Relaxed structures from a DFT study of CF2 adsorbed on fluorinated monoclinic HfO2(-111), with 18.3 F per nm²

They can include metastable forms and reference structures, such as a clean host or a free molecule. Learned potentials proposed many of the starting structures, and made any amorphous part.

A slab (CF50Hf36O48), relaxed in r2SCAN+rVV10 with the first 48 atoms held:
135
Lattice="11.8704 0 0 -4.9449 11.0328 0 0 0 28" pbc="T T F"
F 9.338 1.95 5.002
F 3.736 5.632 5
F -1.868 9.308 5
F 6.496 1.331 5.55
F 0.893 5.012 5.549
F 7.156 8.689 5.55
F 2.478 2.905 5.79
F 8.741 6.584 5.793
F 3.136 10.257 5.793
F -0.059 2.375 5.91
F 6.208 6.051 5.912
F 0.603 9.726 5.913
F 7.902 3.656 6.112
F 2.297 7.333 6.113
F -3.308 11.009 6.113
F 10.588 0.273 6.436
F 4.982 3.952 6.436
F -0.624 7.63 6.437
O 4.238 0.622 6.831
Hf 9.644 2.478 6.787
O -1.368 4.301 6.831
Hf 4.039 6.155 6.787
O 4.898 7.978 6.832
Hf -1.566 9.832 6.787
Hf 6.326 0.195 7.047
Hf 0.721 3.875 7.045
Hf 6.986 7.552 7.046
Hf 3.796 2.488 7.232
Hf -1.809 6.166 7.234
Hf 4.457 9.844 7.234
F 8.348 0.873 7.5
F 2.743 4.551 7.499
F -2.862 8.229 7.502
Hf 0.484 0.349 7.714
Hf 6.749 4.027 7.713
Hf 1.143 7.705 7.713
F 1.806 2.053 7.871
O 5.873 2.157 7.941
F 8.072 5.729 7.873
O 0.267 5.835 7.941
F 2.467 9.407 7.875
O 6.533 9.512 7.942
O -0.677 2.062 8.205
O 5.588 5.74 8.205
O -0.017 9.419 8.206
O 8.494 3.226 8.455
O 2.889 6.904 8.455
O -2.716 10.583 8.455
O 3.811 2.917 9.182
O -1.789 6.586 9.17
O 4.471 10.276 9.167
O 6.595 0.212 9.488
O 1.01 3.884 9.502
O 7.26 7.553 9.469
O 0.212 0.254 9.815
O 6.475 3.931 9.82
O 0.875 7.602 9.817
Hf 5.489 1.984 10.122
Hf -0.098 5.647 10.093
Hf 6.162 9.327 10.084
O 4.205 0.417 10.278
Hf -0.286 2.317 10.295
O -1.394 4.099 10.263
Hf 5.977 5.991 10.293
O 4.867 7.777 10.254
Hf 0.369 9.672 10.292
O 9.637 1.688 10.537
Hf 8.53 3.471 10.512
O 4.031 5.367 10.541
Hf 2.93 7.154 10.503
O -1.576 9.032 10.527
Hf -2.683 10.813 10.508
Hf 8.346 0.138 10.711
Hf -2.864 7.482 10.708
Hf 2.767 3.798 10.754
O 1.772 1.841 10.989
O 8.033 5.528 10.982
O 2.418 9.214 10.98
O 7.251 1.913 11.34
O -3.976 9.247 11.316
O 1.652 5.58 11.362
O -1.169 6.535 11.636
O 5.089 10.212 11.631
O 4.415 2.845 11.692
O -0.251 2.576 12.344
O 6.031 6.284 12.337
O 0.397 9.922 12.348
O 8.907 3.729 12.616
O 3.296 7.418 12.595
O -2.344 10.994 12.601
O -3.225 7.311 12.847
O 3.039 10.982 12.85
F 0.155 0.061 12.929
O 2.36 3.612 12.912
F 0.828 7.426 12.926
F 6.426 3.758 12.956
Hf 1.492 1.745 13.06
Hf 7.76 5.454 13.076
Hf 2.151 9.134 13.078
F 5.552 1.213 13.347
F -0.093 4.917 13.332
F 6.168 8.598 13.316
Hf -1.16 6.97 13.579
Hf 5.106 10.645 13.57
Hf 4.469 3.301 13.7
Hf 1.948 5.623 13.666
Hf -3.666 9.28 13.731
Hf 7.561 1.915 13.758
O 4.023 5.208 13.828
O 9.655 1.489 13.93
Hf -1.389 3.321 14.04
Hf 4.868 7.02 14.016
O -1.587 8.835 13.981
Hf -0.74 10.66 14.027
F 3.294 1.685 14.241
F -2.357 5.511 14.377
F 3.922 9.171 14.371
F 0.384 2.157 14.688
F 6.59 5.793 14.681
F 1.011 9.502 14.69
F 8.402 3.365 14.939
F 2.722 7.067 14.888
F -2.897 10.735 14.928
F 5.938 2.835 15.032
F 0.149 6.602 15.022
F 6.421 10.248 15.019
F 7.47 0.735 15.244
F 8.014 8.125 15.225
F 1.768 4.559 15.269
F 4.531 0.179 15.813
F -1.036 3.855 15.818
F 5.151 7.453 15.833
C 3.634 3.578 16.021
F 3.008 2.733 16.744
F 3.99 4.568 16.756

A slab (CF50Hf36O48), relaxed in r2SCAN+rVV10 with the first 48 atoms held:
135
Lattice="11.8704 0 0 -4.9449 11.0328 0 0 0 28" pbc="T T F"
F 9.338 1.95 5.002
F 3.736 5.632 5
F -1.868 9.308 5
F 6.496 1.331 5.55
F 0.893 5.012 5.549
F 7.156 8.689 5.55
F 2.478 2.905 5.79
F 8.741 6.584 5.793
F 3.136 10.257 5.793
F -0.059 2.375 5.91
F 6.208 6.051 5.912
F 0.603 9.726 5.913
F 7.902 3.656 6.112
F 2.297 7.333 6.113
F -3.308 11.009 6.113
F 10.588 0.273 6.436
F 4.982 3.952 6.436
F -0.624 7.63 6.437
O 4.238 0.622 6.831
Hf 9.644 2.478 6.787
O -1.368 4.301 6.831
Hf 4.039 6.155 6.787
O 4.898 7.978 6.832
Hf -1.566 9.832 6.787
Hf 6.326 0.195 7.047
Hf 0.721 3.875 7.045
Hf 6.986 7.552 7.046
Hf 3.796 2.488 7.232
Hf -1.809 6.166 7.234
Hf 4.457 9.844 7.234
F 8.348 0.873 7.5
F 2.743 4.551 7.499
F -2.862 8.229 7.502
Hf 0.484 0.349 7.714
Hf 6.749 4.027 7.713
Hf 1.143 7.705 7.713
F 1.806 2.053 7.871
O 5.873 2.157 7.941
F 8.072 5.729 7.873
O 0.267 5.835 7.941
F 2.467 9.407 7.875
O 6.533 9.512 7.942
O -0.677 2.062 8.205
O 5.588 5.74 8.205
O -0.017 9.419 8.206
O 8.494 3.226 8.455
O 2.889 6.904 8.455
O -2.716 10.583 8.455
O 3.806 2.915 9.177
O -1.794 6.583 9.173
O 4.473 10.264 9.167
O 6.601 0.21 9.484
O 1.001 3.886 9.495
O 7.266 7.55 9.483
O 0.211 0.248 9.819
O 6.476 3.926 9.813
O 0.87 7.604 9.821
Hf 5.484 1.984 10.103
Hf -0.094 5.649 10.093
Hf 6.172 9.321 10.082
O 4.207 0.42 10.25
Hf -0.288 2.312 10.307
O -1.396 4.096 10.27
Hf 5.966 5.981 10.293
O 4.874 7.771 10.262
Hf 0.358 9.676 10.318
O 9.626 1.679 10.539
Hf 8.535 3.473 10.495
O 4.015 5.365 10.522
Hf 2.923 7.151 10.514
O -1.577 9.034 10.536
Hf -2.674 10.83 10.523
Hf 8.344 0.117 10.692
Hf 2.749 3.801 10.744
Hf -2.863 7.474 10.715
O 1.758 1.853 10.988
O 8.023 5.512 10.991
O 2.404 9.216 10.991
O 7.235 1.909 11.346
O -3.96 9.25 11.338
O 1.639 5.585 11.365
O -1.182 6.525 11.638
O 5.09 10.197 11.617
O 4.451 2.877 11.663
O -0.261 2.567 12.352
O 5.976 6.17 12.35
O 0.411 9.989 12.386
O 2.679 0.07 12.589
O 8.87 3.669 12.605
O 3.317 7.438 12.584
O 8.593 7.261 12.843
O 3.057 10.977 12.841
F 0.159 0.053 12.892
O 2.351 3.607 12.887
F 0.796 7.457 12.935
Hf 1.483 1.734 13.094
Hf 7.728 5.416 13.09
Hf 2.14 9.128 13.091
F 6.407 3.686 13.162
F -0.125 4.903 13.325
F 6.163 8.552 13.293
F 5.512 1.321 13.48
Hf 7.63 1.915 13.599
Hf -1.205 6.982 13.564
Hf 5.119 10.628 13.551
Hf 4.375 3.314 13.656
Hf 1.882 5.614 13.747
O -1.622 8.874 13.724
Hf -3.672 9.271 13.686
O 9.667 1.472 13.931
O 3.942 5.218 13.945
Hf 4.84 7.003 14.026
Hf -1.399 3.318 14.064
Hf -0.745 10.675 14.16
F 3.213 1.786 14.401
F -2.364 5.476 14.355
F 3.92 9.194 14.374
F 0.334 2.15 14.7
F 6.612 5.89 14.695
F 1.097 9.69 14.726
F 2.606 7.17 14.849
F -2.99 10.834 14.823
F 8.325 3.371 14.893
F 0.109 6.589 15.011
F 6.425 10.207 14.99
F 7.359 0.953 15.216
F 8.107 8.155 15.215
F 5.293 3.116 15.345
F 1.726 4.488 15.258
F 5.066 7.465 15.84
F -1.101 3.825 15.853
F -1.045 9.803 15.958
C 4.717 0.581 16.275
F 3.795 1.164 16.97
F 5.669 0.256 17.065
